Relaxed structures from a DFT study of CH3C(CH2)CH3 adsorbed on Al/Ni-terminated NiAl(110)

They can include metastable forms and reference structures, such as a clean host or a free molecule. Learned potentials proposed many of the starting structures, and made any amorphous part.

A slab (Al32C4H8Ni32), relaxed in rev-vdW-DF2 with the first 32 atoms held:
76
Lattice="9.9787 0 0 -3.3262 9.408 0 0 0 25" pbc="T T F"
Ni 0 0 6
Al 2.495 0 6
Ni 4.989 0 6
Al 7.484 0 6
Al -0.832 2.352 6
Ni 1.663 2.352 6
Al 4.158 2.352 6
Ni 6.652 2.352 6
Ni -1.663 4.704 6
Al 0.832 4.704 6
Ni 3.326 4.704 6
Al 5.821 4.704 6
Al -2.495 7.056 6
Ni 0 7.056 6
Al 2.495 7.056 6
Ni 4.989 7.056 6
Al 0.832 1.176 8.037
Ni 3.326 1.176 8.037
Al 5.821 1.176 8.037
Ni 8.316 1.176 8.037
Ni 0 3.528 8.037
Al 2.495 3.528 8.037
Ni 4.989 3.528 8.037
Al 7.484 3.528 8.037
Al -0.832 5.88 8.037
Ni 1.663 5.88 8.037
Al 4.158 5.88 8.037
Ni 6.653 5.88 8.037
Ni -1.663 8.232 8.037
Al 0.832 8.232 8.037
Ni 3.326 8.232 8.037
Al 5.821 8.232 8.037
Ni 1.679 2.344 10.021
Al -0.823 2.352 10.047
Ni -1.661 4.716 10.013
Al 0.836 4.704 10.05
Ni 3.335 4.698 10.025
Ni 5 7.041 10.028
Al -2.486 7.062 10.045
Ni 0.007 7.054 10.03
Ni -3.326 9.407 10.023
Al -0.837 9.395 10.042
Ni 1.653 9.406 10.023
Al 4.159 9.4 10.049
Al 4.184 2.377 10.133
Ni 6.644 2.359 10.066
Al 5.805 4.672 10.136
Al 2.499 7.053 10.052
Ni 3.283 1.109 11.961
Ni 8.324 1.17 11.958
Ni 0.019 3.524 11.977
Ni 1.678 5.871 11.973
Ni 6.709 5.931 11.969
Ni -1.657 8.226 11.988
Ni 3.335 8.219 11.984
Al 5.825 1.139 12.109
Al 2.496 3.516 12.093
Al 7.539 3.544 12.09
Al 4.168 5.875 12.112
Al 0.823 1.168 12.164
Al -0.805 5.878 12.173
Al 0.842 8.214 12.176
Al 5.826 8.239 12.162
Ni 5.035 3.502 12.407
C 5.65 2.82 14.316
H 5.346 1.789 14.534
H 6.708 3.011 14.528
C 4.716 3.847 14.565
H 3.014 2.49 14.732
H 6.194 5.455 14.659
H 2.581 4.226 14.843
H 4.51 5.999 14.891
C 3.349 3.475 15.091
C 5.218 5.176 15.083
H 3.402 3.428 16.196
H 5.325 5.101 16.183

A slab (Al32C4H8Ni32), relaxed in rev-vdW-DF2 with the first 32 atoms held:
76
Lattice="9.9787 0 0 -3.3262 9.408 0 0 0 25" pbc="T T F"
Ni 0 0 6
Al 2.495 0 6
Ni 4.989 0 6
Al 7.484 0 6
Al -0.832 2.352 6
Ni 1.663 2.352 6
Al 4.158 2.352 6
Ni 6.652 2.352 6
Ni -1.663 4.704 6
Al 0.832 4.704 6
Ni 3.326 4.704 6
Al 5.821 4.704 6
Al -2.495 7.056 6
Ni 0 7.056 6
Al 2.495 7.056 6
Ni 4.989 7.056 6
Al 0.832 1.176 8.037
Ni 3.326 1.176 8.037
Al 5.821 1.176 8.037
Ni 8.316 1.176 8.037
Ni 0 3.528 8.037
Al 2.495 3.528 8.037
Ni 4.989 3.528 8.037
Al 7.484 3.528 8.037
Al -0.832 5.88 8.037
Ni 1.663 5.88 8.037
Al 4.158 5.88 8.037
Ni 6.653 5.88 8.037
Ni -1.663 8.232 8.037
Al 0.832 8.232 8.037
Ni 3.326 8.232 8.037
Al 5.821 8.232 8.037
Ni 1.669 2.361 10.042
Ni 6.654 2.352 10.028
Ni 3.32 4.695 10.042
Ni 8.314 4.704 10.024
Ni 0 7.057 10.024
Ni 4.991 7.056 10.025
Ni -3.326 9.407 10.025
Ni 1.664 9.407 10.028
Al 2.495 0.001 10.057
Al 7.485 -0.001 10.061
Al -0.831 2.35 10.054
Al 4.158 2.352 10.057
Al 0.832 4.704 10.062
Al 5.821 4.704 10.057
Al -2.493 7.055 10.058
Al 2.497 7.056 10.054
Ni 3.335 1.178 11.977
Ni 8.321 1.177 11.983
Ni 0.002 3.52 11.975
Ni 4.991 3.519 11.977
Ni 1.671 5.881 11.975
Ni 6.657 5.878 11.981
Ni -1.66 8.229 11.981
Ni 3.328 8.227 11.983
Al 0.834 1.168 12.141
Al 4.167 5.88 12.141
Al 5.827 1.172 12.154
Al 7.488 3.527 12.153
Al -0.827 5.877 12.152
Al 0.833 8.228 12.153
Al 5.824 8.23 12.158
Al 2.498 3.526 12.265
H 3.568 1.133 14.849
H 5.112 3.304 14.851
H 0.987 3.462 14.94
H 2.064 4.977 14.941
C 1.986 3.892 15.039
C 3.047 3.138 15.404
H 1.909 1.295 15.484
H 4.414 4.818 15.485
C 2.939 1.658 15.595
C 4.409 3.725 15.596
H 3.317 1.365 16.588
H 4.809 3.465 16.589

A slab (Al32C4H8Ni32), relaxed in rev-vdW-DF2 with the first 32 atoms held:
76
Lattice="9.9787 0 0 -3.3262 9.408 0 0 0 25" pbc="T T F"
Ni 0 0 6
Al 2.495 0 6
Ni 4.989 0 6
Al 7.484 0 6
Al -0.832 2.352 6
Ni 1.663 2.352 6
Al 4.158 2.352 6
Ni 6.652 2.352 6
Ni -1.663 4.704 6
Al 0.832 4.704 6
Ni 3.326 4.704 6
Al 5.821 4.704 6
Al -2.495 7.056 6
Ni 0 7.056 6
Al 2.495 7.056 6
Ni 4.989 7.056 6
Al 0.832 1.176 8.037
Ni 3.326 1.176 8.037
Al 5.821 1.176 8.037
Ni 8.316 1.176 8.037
Ni 0 3.528 8.037
Al 2.495 3.528 8.037
Ni 4.989 3.528 8.037
Al 7.484 3.528 8.037
Al -0.832 5.88 8.037
Ni 1.663 5.88 8.037
Al 4.158 5.88 8.037
Ni 6.653 5.88 8.037
Ni -1.663 8.232 8.037
Al 0.832 8.232 8.037
Ni 3.326 8.232 8.037
Al 5.821 8.232 8.037
Ni 1.663 2.348 10.022
Ni 6.646 2.359 10.03
Ni -1.657 4.696 10.026
Al 0.833 4.701 10.046
Ni 3.341 4.689 10.018
Al 5.834 4.716 10.044
Al 2.502 7.043 10.047
Ni -0.007 7.055 10.015
Ni 4.993 7.058 10.029
Ni -3.307 9.406 10.025
Al 2.525 0.03 10.137
Ni 4.988 0.002 10.063
Al 7.497 -0.001 10.051
Al -0.83 2.346 10.052
Al 4.141 2.313 10.129
Al -2.493 7.05 10.053
Ni 8.336 1.169 11.986
Ni 0.021 3.504 11.97
Ni 5.037 3.587 11.952
Ni 1.678 5.856 11.975
Ni 6.668 5.879 11.991
Ni -1.672 8.178 11.979
Ni 3.342 8.22 11.967
Al 0.851 1.153 12.122
Al 5.867 1.168 12.112
Al 2.505 3.534 12.078
Al 0.851 8.157 12.088
Al 7.511 3.523 12.167
Al -0.817 5.848 12.159
Al 4.168 5.884 12.167
Al 5.828 8.226 12.169
Ni 3.395 1.103 12.438
C 4.388 1.437 14.289
H 4.626 2.495 14.437
H 5.222 0.755 14.508
C 3.079 0.988 14.579
H 2.237 3.002 14.774
H 0.355 8.306 14.796
H -1.409 8.559 14.795
H 1.038 1.695 14.939
C 2.083 1.977 15.143
C -0.446 8.993 15.107
H 2.202 1.998 16.243
H -0.44 9.032 16.214

A slab (Al32C4H8Ni32), relaxed in rev-vdW-DF2 with the first 32 atoms held:
76
Lattice="9.9787 0 0 -3.3262 9.408 0 0 0 25" pbc="T T F"
Ni 0 0 6
Al 2.495 0 6
Ni 4.989 0 6
Al 7.484 0 6
Al -0.832 2.352 6
Ni 1.663 2.352 6
Al 4.158 2.352 6
Ni 6.652 2.352 6
Ni -1.663 4.704 6
Al 0.832 4.704 6
Ni 3.326 4.704 6
Al 5.821 4.704 6
Al -2.495 7.056 6
Ni 0 7.056 6
Al 2.495 7.056 6
Ni 4.989 7.056 6
Al 0.832 1.176 8.037
Ni 3.326 1.176 8.037
Al 5.821 1.176 8.037
Ni 8.316 1.176 8.037
Ni 0 3.528 8.037
Al 2.495 3.528 8.037
Ni 4.989 3.528 8.037
Al 7.484 3.528 8.037
Al -0.832 5.88 8.037
Ni 1.663 5.88 8.037
Al 4.158 5.88 8.037
Ni 6.653 5.88 8.037
Ni -1.663 8.232 8.037
Al 0.832 8.232 8.037
Ni 3.326 8.232 8.037
Al 5.821 8.232 8.037
Ni 0 0.001 10.028
Ni 4.989 0.001 10.026
Ni 1.664 2.35 10.024
Ni 6.651 2.351 10.025
Ni -1.656 4.713 10.042
Ni 3.328 4.704 10.024
Ni -0.006 7.046 10.042
Ni 4.988 7.056 10.027
Al 7.483 0 10.061
Al 4.157 2.353 10.058
Al 9.145 2.351 10.054
Al 0.832 4.704 10.062
Al 5.822 4.704 10.057
Al -2.495 7.056 10.057
Al 2.494 7.058 10.054
Al -0.831 9.407 10.057
Ni 3.323 1.179 11.981
Ni 8.315 1.18 11.983
Ni -0.007 3.526 11.975
Ni 4.986 3.529 11.98
Ni 1.663 5.888 11.974
Ni 6.652 5.888 11.977
Ni -1.672 8.229 11.978
Ni 3.321 8.231 11.983
Al 7.476 3.527 12.14
Al 0.829 8.24 12.142
Al 0.83 1.179 12.154
Al 5.819 1.177 12.158
Al 2.491 3.531 12.152
Al 4.155 5.88 12.153
Al 5.815 8.235 12.154
Al -0.833 5.881 12.264
H 6.529 5.972 14.85
H -0.332 4.431 14.93
H 0.68 5.991 14.938
H -2.003 8.207 14.861
C -0.3 5.518 15.034
C -1.392 6.224 15.402
H 7.294 4.485 15.471
H -0.336 8.115 15.49
C 7.251 5.576 15.59
C -1.349 7.706 15.601
H 6.842 5.81 16.587
H -1.736 7.976 16.598

A slab (Al32C4H8Ni32), relaxed in rev-vdW-DF2 with the first 32 atoms held:
76
Lattice="9.9787 0 0 -3.3262 9.408 0 0 0 25" pbc="T T F"
Ni 0 0 6
Al 2.495 0 6
Ni 4.989 0 6
Al 7.484 0 6
Al -0.832 2.352 6
Ni 1.663 2.352 6
Al 4.158 2.352 6
Ni 6.652 2.352 6
Ni -1.663 4.704 6
Al 0.832 4.704 6
Ni 3.326 4.704 6
Al 5.821 4.704 6
Al -2.495 7.056 6
Ni 0 7.056 6
Al 2.495 7.056 6
Ni 4.989 7.056 6
Al 0.832 1.176 8.037
Ni 3.326 1.176 8.037
Al 5.821 1.176 8.037
Ni 8.316 1.176 8.037
Ni 0 3.528 8.037
Al 2.495 3.528 8.037
Ni 4.989 3.528 8.037
Al 7.484 3.528 8.037
Al -0.832 5.88 8.037
Ni 1.663 5.88 8.037
Al 4.158 5.88 8.037
Ni 6.653 5.88 8.037
Ni -1.663 8.232 8.037
Al 0.832 8.232 8.037
Ni 3.326 8.232 8.037
Al 5.821 8.232 8.037
Ni 0.007 0.009 10.042
Ni 4.99 0 10.024
Ni 1.657 2.343 10.042
Ni 6.651 2.352 10.027
Ni -1.664 4.705 10.028
Ni 3.326 4.706 10.025
Ni 0 7.055 10.024
Ni 4.988 7.056 10.025
Al 2.495 0 10.062
Al 7.484 0 10.057
Al -0.832 2.352 10.057
Al 4.157 2.354 10.054
Al 0.831 4.704 10.057
Al 5.82 4.705 10.061
Al 2.493 7.057 10.058
Al 7.482 7.056 10.054
Ni 3.325 1.184 11.975
Ni 8.314 1.185 11.977
Ni -0.009 3.526 11.977
Ni 4.984 3.527 11.983
Ni 1.66 5.883 11.981
Ni 6.651 5.885 11.983
Ni -1.671 8.231 11.975
Ni 3.322 8.234 11.981
Al 2.491 3.536 12.141
Al 5.812 8.232 12.141
Al 5.817 1.177 12.153
Al 7.478 3.532 12.154
Al -0.834 5.884 12.153
Al 4.155 5.882 12.158
Al 0.827 8.235 12.153
Al 0.829 1.178 12.265
H 8.187 1.334 14.849
H 2.336 1.288 14.945
H -0.308 3.546 14.852
H -2.027 9.152 14.943
C 1.348 0.831 15.042
C 0.267 1.556 15.406
H 1.354 3.43 15.489
H 5.599 9.247 15.483
C 8.899 0.931 15.595
C 0.333 3.038 15.598
H 8.491 1.179 16.588
H -0.053 3.319 16.592
